Relaxed surfaces of Y2S3 (P63/m)

Miller indices refer to the conventional cell with roughly a = 16.1 Å, c = 3.9 Å. A slab's termination, or an adsorbate's site, needn't be the most stable one. Unless it was free, the lattice is the bulk crystal's, which may come from another functional.

A (10-10) slab (18 S and 12 Y atoms), relaxed in r2SCAN:
30
Lattice="3.9319 0 0 0 16.194 0 0 0 28.2872" pbc="T T F"
S 0.983 5.377 7.647
S 2.949 8.755 7.911
Y 0.983 10.716 8.217
S 2.949 12.395 8.59
Y 2.949 4.238 8.953
Y 0.983 7.436 9.379
S 0.983 3.087 10.543
S 2.949 6.189 10.794
S 0.983 10.004 10.789
Y 2.949 11.827 11.244
S 0.983 13.781 11.598
Y 2.949 3.807 12.411
S 2.949 1.185 13.139
Y 2.949 14.693 13.292
S 2.949 11.969 14.095
S 0.983 4.225 14.192
Y 0.983 1.501 14.995
S 0.983 15.009 15.148
Y 0.983 12.387 15.876
S 2.949 2.413 16.689
Y 0.983 4.367 17.043
S 2.949 6.19 17.498
S 0.983 10.005 17.493
S 2.949 13.107 17.744
Y 2.949 8.758 18.908
Y 0.983 11.956 19.334
S 0.983 3.799 19.698
Y 2.949 5.478 20.07
S 0.983 7.439 20.376
S 2.949 10.817 20.64

A (11-20) slab (72 S and 48 Y atoms), relaxed in r2SCAN with the first 60 atoms held:
120
Lattice="7.8638 0 0 0 28.0488 0 0 0 31.5204" pbc="T T F"
S 0.983 24.42 12.05
S 4.915 24.42 12.05
Y 0.983 7.893 12.571
Y 4.915 7.893 12.571
S 2.949 20.518 12.556
S 6.881 20.518 12.556
S 2.949 2.525 12.688
S 6.881 2.525 12.688
S 0.983 10.667 13.221
S 4.915 10.667 13.221
S 0.983 17.362 13.186
S 4.915 17.362 13.186
Y 0.983 0.844 13.631
Y 4.915 0.844 13.631
S 2.949 27.037 13.953
S 6.881 27.037 13.953
S 2.949 7.87 14.499
S 6.881 7.87 14.499
Y 2.949 18.619 14.525
Y 6.881 18.619 14.525
Y 0.983 9.429 15.747
Y 4.915 9.429 15.747
S 0.983 20.179 15.773
S 4.915 20.179 15.773
S 0.983 1.012 16.319
S 4.915 1.012 16.319
Y 2.949 27.205 16.641
Y 6.881 27.205 16.641
S 2.949 10.687 17.086
S 6.881 10.687 17.086
S 2.949 17.382 17.051
S 6.881 17.382 17.051
S 0.983 25.523 17.585
S 4.915 25.523 17.585
S 0.983 7.531 17.717
S 4.915 7.531 17.717
Y 2.949 20.156 17.701
Y 6.881 20.156 17.701
S 2.949 3.629 18.222
S 6.881 3.629 18.222
Y 0.983 16.851 18.81
Y 4.915 16.851 18.81
Y 0.983 1.769 18.948
Y 4.915 1.769 18.948
S 2.949 22.567 18.9
S 6.881 22.567 18.9
S 0.983 14.044 19.001
S 4.915 14.044 19.001
Y 0.983 5.287 19.206
Y 4.915 5.287 19.206
Y 2.949 8.738 19.163
Y 6.881 8.738 19.163
Y 2.949 12.256 19.421
Y 6.881 12.256 19.421
S 2.949 28.029 19.368
S 6.881 28.029 19.368
S 0.983 19.506 19.47
S 4.915 19.506 19.47
Y 2.949 25.222 19.559
Y 6.881 25.222 19.559
S 0.983 6.813 7.941
Y 0.983 23.744 8.08
S 0.983 14.964 8.19
S 4.915 14.969 8.198
Y 2.949 13.325 8.722
Y 6.881 13.325 8.722
S 2.943 3.431 9.014
S 6.886 3.431 9.014
S 3.022 24.784 9.01
S 6.808 24.784 9.01
S 0.983 11.513 9.487
S 4.915 11.501 9.478
S 0.983 21.583 9.507
Y 2.759 6.039 9.569
Y 7.07 6.039 9.569
S 4.915 21.507 9.626
S 2.935 17.686 10.103
S 6.895 17.686 10.103
Y 0.983 2.793 10.652
Y 4.915 2.9 10.68
S 2.948 8.535 10.845
S 6.882 8.535 10.845
Y 0.983 15.823 10.75
Y 4.915 15.835 10.759
S 0.983 0.02 10.928
S 4.915 0.023 10.942
Y 3.026 22.776 11.008
Y 6.804 22.776 11.008
Y 0.983 19.329 11.123
Y 4.915 19.35 11.09
S 4.915 5.583 11.231
S 2.953 14.032 11.31
S 6.877 14.032 11.31
Y 2.941 26.28 11.276
Y 6.889 26.28 11.276
Y 2.948 11.139 11.429
Y 6.882 11.139 11.429
S 0.983 5.46 11.466
S 0.983 10.347 20.168
S 4.915 10.352 20.163
Y 4.915 21.832 20.542
S 2.957 6.482 20.755
S 6.873 6.482 20.755
S 2.953 16.525 20.817
S 6.876 16.525 20.817
Y 0.983 22.027 20.798
S 4.915 3.272 21.234
S 0.983 24.703 21.25
S 4.915 24.759 21.401
S 0.983 3.357 21.556
Y 0.983 14.715 21.58
Y 4.915 14.712 21.581
S 2.947 13.044 22.036
S 6.883 13.044 22.036
Y 3.129 4.59 22.534
Y 6.701 4.59 22.534
S 3.084 21.78 22.63
S 6.746 21.78 22.63
Y 4.915 23.251 23.465
S 4.915 5.024 24.302

A (21-30) slab (36 S and 24 Y atoms), relaxed in r2SCAN with the first 28 atoms held:
60
Lattice="3.9319 0 0 0 42.8453 0 0 0 28.566" pbc="T T F"
Y 2.949 6.289 11.938
S 2.949 33.862 12.494
Y 2.949 17.777 12.66
S 0.983 11.531 12.782
Y 2.949 9.695 12.856
S 0.983 0.585 12.999
S 2.949 3.804 12.976
Y 2.949 24.9 12.951
S 0.983 26.783 12.986
Y 0.983 14.323 13.124
S 0.983 7.731 13.217
S 0.983 23.071 13.56
Y 0.983 35.157 14.014
S 0.983 16.805 14.273
S 2.949 19.919 14.293
Y 2.949 1.567 14.552
S 2.949 13.654 15.006
S 2.949 28.994 15.349
Y 2.949 22.402 15.442
S 2.949 9.941 15.58
Y 0.983 11.825 15.615
S 0.983 32.921 15.59
S 2.949 36.139 15.567
Y 0.983 27.029 15.71
S 2.949 25.194 15.784
Y 0.983 18.947 15.906
S 0.983 2.863 16.072
Y 0.983 30.436 16.628
S 0.983 42.074 7.663
S 0.983 15.93 7.818
Y 2.949 40.37 7.842
S 0.983 38.409 8.194
S 2.949 35.128 9.016
Y 2.949 16.622 9.23
S 2.949 1.524 10.034
Y 2.949 37.638 10
S 0.983 5.523 10.36
Y 0.983 42.398 10.356
S 2.949 40.523 10.51
Y 0.983 34.463 10.61
S 0.983 18.153 10.827
Y 0.983 2.966 11.291
S 2.949 15.049 11.548
S 0.983 36.893 11.739
S 2.949 42.677 16.827
S 0.983 21.676 17.018
Y 2.949 33.758 17.275
S 2.949 18.572 17.739
Y 2.949 2.261 17.956
S 0.983 39.047 18.056
S 2.949 31.202 18.206
Y 2.949 37.172 18.21
S 0.983 35.201 18.532
Y 0.983 41.931 18.566
Y 0.983 20.102 19.336
S 0.983 1.596 19.55
S 2.949 41.161 20.372
S 2.949 20.794 20.748
Y 0.983 39.2 20.724
S 2.949 37.495 20.903
